Relaxed crystal structures

Pd2SnRuTe6 (R-3m), relaxed in r2SCAN+rVV10:
{"group": "R-3m", "cell": {"a": 4.05, "c": 53.425}, "sites": [["Pd", "6c", 0, 0, 0.4458], ["Sn", "3a", 0, 0, 0], ["Ru", "3b", 0, 0, 0.5], ["Te", "6c", 0, 0, 0.0873], ["Te", "6c", 0, 0, 0.1918], ["Te", "6c", 0, 0, 0.3669]]}

Pd2SnRuTe6 (P21/c), relaxed in r2SCAN+rVV10:
{"group": "P2_1/n", "cell": {"a": 14.53, "b": 6.526, "c": 20.633, "beta": 98.15}, "sites": [["Pd", "4e", 0.2133, 0.4985, 0.0715], ["Pd", "4e", 0.4269, 0.0053, 0.1449], ["Ru", "4e", 0.6403, 0.4896, 0.2122], ["Pd", "4e", 0.7146, -0.0013, 0.075], ["Pd", "4e", 0.9273, 0.4923, 0.144], ["Ru", "4e", 0.1442, -0.0052, 0.217], ["Te", "4e", 0.5331, 0.8808, 0.0559], ["Te", "4e", 0.7441, 0.6106, 0.1252], ["Te", "4e", 0.9633, 0.877, 0.1994], ["Te", "4e", 0.1811, 0.6238, 0.2661], ["Te", "4e", 0.3951, 0.8529, 0.3393], ["Te", "4e", 0.6067, 0.6157, 0.4132], ["Te", "4e", 0.8219, 0.866, 0.485], ["Te", "4e", 0.0706, 0.3634, 0.983], ["Sn", "4e", 0.2817, 0.1218, 0.0519], ["Te", "4e", 0.5051, 0.374, 0.1243], ["Te", "4e", 0.717, 0.1219, 0.2029], ["Sn", "4e", 0.9279, 0.358, 0.2678], ["Te", "4e", 0.1407, 0.1169, 0.3381], ["Te", "4e", 0.3627, 0.3711, 0.4079]]}

Pd2SnRuTe6 (P2/m), relaxed in r2SCAN+rVV10:
{"group": "P2/m", "cell": {"a": 5.365, "b": 4.063, "c": 33.918, "beta": 89.43}, "sites": [["Ru", "1a", 0, 0, 0], ["Ru", "2n", 0.4956, 0.5, 0.0939], ["Pd", "2m", 0.9838, 0, 0.1895], ["Pd", "2n", 0.4633, 0.5, 0.2868], ["Pd", "2m", 0.46, 0, 0.3924], ["Sn", "1h", 0.5, 0.5, 0.5], ["Sn", "2n", 0.703, 0.5, 0.2177], ["Te", "2n", 0.7192, 0.5, 0.0248], ["Te", "2m", 0.2156, 0, 0.0695], ["Te", "2m", 0.768, 0, 0.1191], ["Te", "2n", 0.2874, 0.5, 0.1647], ["Te", "2m", 0.174, 0, 0.2614], ["Te", "2m", 0.7272, 0, 0.3188], ["Te", "2n", 0.2095, 0.5, 0.3584], ["Te", "2n", 0.7322, 0.5, 0.4203], ["Te", "2m", 0.1722, 0, 0.4634]]}

Pd2SnRuTe6 (Pnma), relaxed in r2SCAN+rVV10:
{"group": "Pnma", "cell": {"a": 45.08, "b": 4.075, "c": 5.347}, "sites": [["Ru", "4c", 0.2149, 0.75, 0.1693], ["Pd", "4c", 0.1431, 0.25, 0.6642], ["Pd", "4c", 0.0692, 0.75, 0.1503], ["Sn", "4c", 0.1213, 0.75, 0.3854], ["Te", "4c", 0.2331, 0.25, 0.8884], ["Te", "4c", 0.1958, 0.25, 0.4427], ["Te", "4c", 0.1616, 0.75, 0.9666], ["Te", "4c", 0.0895, 0.25, 0.8623], ["Te", "4c", 0.046, 0.25, 0.4385], ["Te", "4c", 0.0178, 0.75, 0.8471]]}

Pd2SnRuTe6 (P2/m), relaxed in r2SCAN+rVV10:
{"group": "P2/m", "cell": {"a": 5.376, "b": 4.05, "c": 34.365, "beta": 91.85}, "sites": [["Ru", "1a", 0, 0, 0], ["Ru", "2n", 0.5206, 0.5, 0.0928], ["Pd", "2m", 0.0334, 0, 0.1871], ["Pd", "2n", 0.5406, 0.5, 0.2836], ["Pd", "2m", 0.5759, 0, 0.3885], ["Sn", "1f", 0, 0.5, 0.5], ["Sn", "2n", 0.7594, 0.5, 0.215], ["Te", "2n", 0.7254, 0.5, 0.0245], ["Te", "2m", 0.2337, 0, 0.0686], ["Te", "2m", 0.8001, 0, 0.1177], ["Te", "2n", 0.3308, 0.5, 0.1626], ["Te", "2m", 0.2429, 0, 0.2584], ["Te", "2m", 0.8136, 0, 0.3145], ["Te", "2n", 0.3127, 0.5, 0.3566], ["Te", "2n", 0.8625, 0.5, 0.4141], ["Te", "2m", 0.3501, 0, 0.4654]]}

Pd2SnRuTe6 (Pm), relaxed in r2SCAN+rVV10:
{"group": "Pm", "cell": {"a": 5.356, "b": 4.062, "c": 67.815, "beta": 90.57}, "sites": [["Ru", "1a", 0, 0, 0], ["Te", "1b", 0.7224, 0.5, 0.0125], ["Te", "1a", 0.2251, 0, 0.0347], ["Ru", "1b", 0.506, 0.5, 0.0471], ["Te", "1a", 0.787, 0, 0.0597], ["Te", "1b", 0.2896, 0.5, 0.0818], ["Ru", "1a", 0.0115, 0, 0.0944], ["Te", "1b", 0.734, 0.5, 0.1068], ["Te", "1a", 0.236, 0, 0.1291], ["Ru", "1b", 0.5191, 0.5, 0.1414], ["Te", "1a", 0.7946, 0, 0.154], ["Te", "1b", 0.3219, 0.5, 0.1767], ["Pd", "1a", 0.0174, 0, 0.1889], ["Sn", "1b", 0.7427, 0.5, 0.2037], ["Te", "1a", 0.2125, 0, 0.2248], ["Pd", "1b", 0.5085, 0.5, 0.2378], ["Sn", "1a", 0.7893, 0, 0.2514], ["Te", "1b", 0.301, 0.5, 0.2737], ["Pd", "1a", 0.0183, 0, 0.2867], ["Te", "1b", 0.7572, 0.5, 0.3032], ["Te", "1a", 0.2745, 0, 0.3225], ["Pd", "1b", 0.0195, 0.5, 0.3394], ["Te", "1a", 0.7428, 0, 0.3536], ["Te", "1b", 0.3095, 0.5, 0.3738], ["Sn", "1a", -0.0064, 0, 0.3932], ["Te", "1b", 0.676, 0.5, 0.4129], ["Te", "1a", 0.2428, 0, 0.4323], ["Pd", "1b", 0.9679, 0.5, 0.4468], ["Te", "1a", 0.7146, 0, 0.4641], ["Te", "1b", 0.2354, 0.5, 0.4821], ["Pd", "1a", -0.0239, 0, 0.4986], ["Te", "1b", 0.7166, 0.5, 0.5151], ["Te", "1a", 0.238, 0, 0.5329], ["Pd", "1b", -0.0156, 0.5, 0.5502], ["Te", "1a", 0.7092, 0, 0.5649], ["Te", "1b", 0.2783, 0.5, 0.5839], ["Sn", "1a", 0.9616, 0, 0.6039], ["Te", "1b", 0.6449, 0.5, 0.6233], ["Te", "1a", 0.212, 0, 0.6436], ["Pd", "1b", 0.9321, 0.5, 0.6576], ["Te", "1a", 0.6789, 0, 0.6746], ["Te", "1b", 0.1895, 0.5, 0.6937], ["Pd", "1a", 0.9262, 0, 0.7105], ["Te", "1b", 0.6428, 0.5, 0.7232], ["Te", "1a", 0.1611, 0, 0.7467], ["Pd", "1b", 0.4474, 0.5, 0.7604], ["Te", "1a", 0.7403, 0, 0.7734], ["Sn", "1b", 0.2391, 0.5, 0.7962], ["Pd", "1a", 0.9603, 0, 0.8091], ["Te", "1b", 0.6697, 0.5, 0.8225], ["Sn", "1a", 0.1959, 0, 0.8436], ["Pd", "1b", 0.4744, 0.5, 0.8582], ["Te", "1a", 0.7821, 0, 0.8705], ["Te", "1b", 0.2613, 0.5, 0.8932], ["Ru", "1a", 0.9897, 0, 0.9058], ["Te", "1b", 0.7093, 0.5, 0.9181], ["Te", "1a", 0.2127, 0, 0.9404], ["Ru", "1b", 0.4935, 0.5, 0.9528], ["Te", "1a", 0.7747, 0, 0.9653], ["Te", "1b", 0.278, 0.5, 0.9875]]}

Pd2SnRuTe6 (P21/c), no spin, relaxed in r2SCAN+rVV10:
{"group": "P2_1/c", "cell": {"a": 34.038, "b": 6.515, "c": 6.533, "beta": 90.41}, "sites": [["Ru", "2a", 0, 0, 0], ["Ru", "4e", 0.0933, 0.5026, 0.0027], ["Pd", "4e", 0.1876, -0.0045, 0.007], ["Pd", "4e", 0.2844, 0.4969, 0.0243], ["Pd", "4e", 0.3848, -0.0029, 0.0314], ["Sn", "2d", 0.5, 0.5, 0], ["Te", "4e", 0.0232, 0.6285, 0.8732], ["Te", "4e", 0.0704, 0.3715, 0.3757], ["Te", "4e", 0.1166, 0.6321, 0.6376], ["Te", "4e", 0.1641, 0.3806, 0.1237], ["Sn", "4e", 0.214, 0.6297, 0.8747], ["Te", "4e", 0.2593, 0.3777, 0.3974], ["Te", "4e", 0.3105, 0.634, 0.6605], ["Te", "4e", 0.36, 0.3682, 0.1608], ["Te", "4e", 0.41, 0.6205, 0.9082], ["Te", "4e", 0.4623, 0.4215, 0.4189]]}

Pd2SnRuTe6 (Pm), no spin, relaxed in r2SCAN+rVV10:
{"group": "Pm", "cell": {"a": 5.337, "b": 4.059, "c": 68.021, "beta": 90.53}, "sites": [["Ru", "1a", 0, 0, 0], ["Te", "1b", 0.7221, 0.5, 0.0125], ["Te", "1a", 0.2248, 0, 0.0346], ["Ru", "1b", 0.5057, 0.5, 0.047], ["Te", "1a", 0.7868, 0, 0.0595], ["Te", "1b", 0.2891, 0.5, 0.0816], ["Ru", "1a", 0.0109, 0, 0.0942], ["Te", "1b", 0.7331, 0.5, 0.1065], ["Te", "1a", 0.2351, 0, 0.1288], ["Ru", "1b", 0.5181, 0.5, 0.1411], ["Te", "1a", 0.7938, 0, 0.1537], ["Te", "1b", 0.3208, 0.5, 0.1763], ["Pd", "1a", 0.0164, 0, 0.1885], ["Sn", "1b", 0.7413, 0.5, 0.2033], ["Te", "1a", 0.2119, 0, 0.2244], ["Pd", "1b", 0.5077, 0.5, 0.2374], ["Sn", "1a", 0.789, 0, 0.2511], ["Te", "1b", 0.3004, 0.5, 0.2732], ["Pd", "1a", 0.0184, 0, 0.2862], ["Te", "1b", 0.7578, 0.5, 0.3029], ["Te", "1a", 0.2769, 0, 0.3218], ["Pd", "1b", 0.0204, 0.5, 0.3387], ["Te", "1a", 0.7424, 0, 0.353], ["Te", "1b", 0.3098, 0.5, 0.3729], ["Sn", "1a", -0.0047, 0, 0.3925], ["Te", "1b", 0.6787, 0.5, 0.4124], ["Te", "1a", 0.2466, 0, 0.4315], ["Pd", "1b", 0.97, 0.5, 0.4461], ["Te", "1a", 0.7174, 0, 0.4636], ["Te", "1b", 0.2386, 0.5, 0.4808], ["Pd", "1a", -0.0162, 0, 0.4977], ["Te", "1b", 0.7262, 0.5, 0.5147], ["Te", "1a", 0.2536, 0, 0.532], ["Pd", "1b", -0.0066, 0.5, 0.5491], ["Te", "1a", 0.7076, 0, 0.5641], ["Te", "1b", 0.2915, 0.5, 0.5821], ["Te", "1a", 0.9675, 0, 0.6044], ["Te", "1b", 0.6414, 0.5, 0.6262], ["Te", "1a", 0.2263, 0, 0.6456], ["Pd", "1b", 0.9375, 0.5, 0.6599], ["Te", "1a", 0.6759, 0, 0.6765], ["Te", "1b", 0.1969, 0.5, 0.6952], ["Pd", "1a", 0.9402, 0, 0.7123], ["Te", "1b", 0.6618, 0.5, 0.7253], ["Sn", "1a", 0.1684, 0, 0.7477], ["Pd", "1b", 0.4526, 0.5, 0.761], ["Te", "1a", 0.7456, 0, 0.7742], ["Sn", "1b", 0.2326, 0.5, 0.7958], ["Pd", "1a", 0.9588, 0, 0.8099], ["Te", "1b", 0.6627, 0.5, 0.8227], ["Sn", "1a", 0.1988, 0, 0.8438], ["Pd", "1b", 0.4769, 0.5, 0.8585], ["Te", "1a", 0.7836, 0, 0.8708], ["Te", "1b", 0.2625, 0.5, 0.8934], ["Ru", "1a", 0.9897, 0, 0.906], ["Te", "1b", 0.7098, 0.5, 0.9183], ["Te", "1a", 0.2132, 0, 0.9405], ["Ru", "1b", 0.4938, 0.5, 0.9529], ["Te", "1a", 0.775, 0, 0.9654], ["Te", "1b", 0.2781, 0.5, 0.9875]]}

Pd2SnRuTe6 (P21/m), relaxed in r2SCAN+rVV10:
{"group": "P2_1/m", "cell": {"a": 5.343, "b": 8.145, "c": 33.877, "beta": 89.69}, "sites": [["Ru", "2e", -0.0001, 0.25, 0], ["Ru", "4f", 0.4982, 0, 0.0941], ["Pd", "2e", 0.9898, 0.25, 0.1896], ["Pd", "2e", 0.9898, 0.75, 0.1898], ["Pd", "4f", 0.4677, -0.0004, 0.2878], ["Sn", "2e", 0.4778, 0.25, 0.3953], ["Pd", "2e", 0.48, 0.75, 0.3942], ["Pd", "2d", 0.5, 0, 0.5], ["Sn", "4f", 0.7094, -0.0003, 0.2185], ["Te", "4f", 0.7202, 0, 0.0249], ["Te", "2e", 0.2179, 0.25, 0.0695], ["Te", "2e", 0.218, 0.75, 0.0696], ["Te", "2e", 0.771, 0.25, 0.1194], ["Te", "2e", 0.7712, 0.75, 0.1195], ["Te", "4f", 0.2931, 0, 0.1649], ["Te", "2e", 0.1938, 0.25, 0.2604], ["Te", "2e", 0.1839, 0.75, 0.2617], ["Te", "2e", 0.7443, 0.25, 0.3179], ["Te", "2e", 0.7286, 0.75, 0.3217], ["Te", "4f", 0.1892, 0.9808, 0.3587], ["Te", "4f", 0.7694, 0.9809, 0.4293], ["Te", "2e", 0.2167, 0.25, 0.4714], ["Te", "2e", 0.2442, 0.75, 0.467]]}

Pd2SnRuTe6 (Pm), relaxed in r2SCAN+rVV10:
{"group": "Pm", "cell": {"a": 5.348, "b": 4.06, "c": 22.802, "beta": 94.87}, "sites": [["Pd", "1a", 0, 0, 0], ["Pd", "1a", 0.1597, 0, 0.5711], ["Pd", "1b", 0.2172, 0.5, 0.7271], ["Pd", "1b", 0.6313, 0.5, 0.4255], ["Sn", "1a", 0.2658, 0, 0.8974], ["Sn", "1a", 0.3673, 0, 0.4685], ["Ru", "1a", 0.0854, 0, 0.2829], ["Ru", "1b", 0.5334, 0.5, 0.1429], ["Te", "1a", 0.2659, 0, 0.1793], ["Te", "1a", 0.5007, 0, 0.7727], ["Te", "1a", 0.7987, 0, 0.1057], ["Te", "1a", 0.9204, 0, 0.3886], ["Te", "1a", 0.936, 0, 0.6779], ["Te", "1b", 0.3066, 0.5, 0.0361], ["Te", "1b", 0.3732, 0.5, 0.3207], ["Te", "1b", 0.4359, 0.5, 0.6214], ["Te", "1b", 0.7104, 0.5, 0.9499], ["Te", "1b", 0.7905, 0.5, 0.2465], ["Te", "1b", 0.8585, 0.5, 0.5332], ["Te", "1b", 0.9702, 0.5, 0.8302]]}
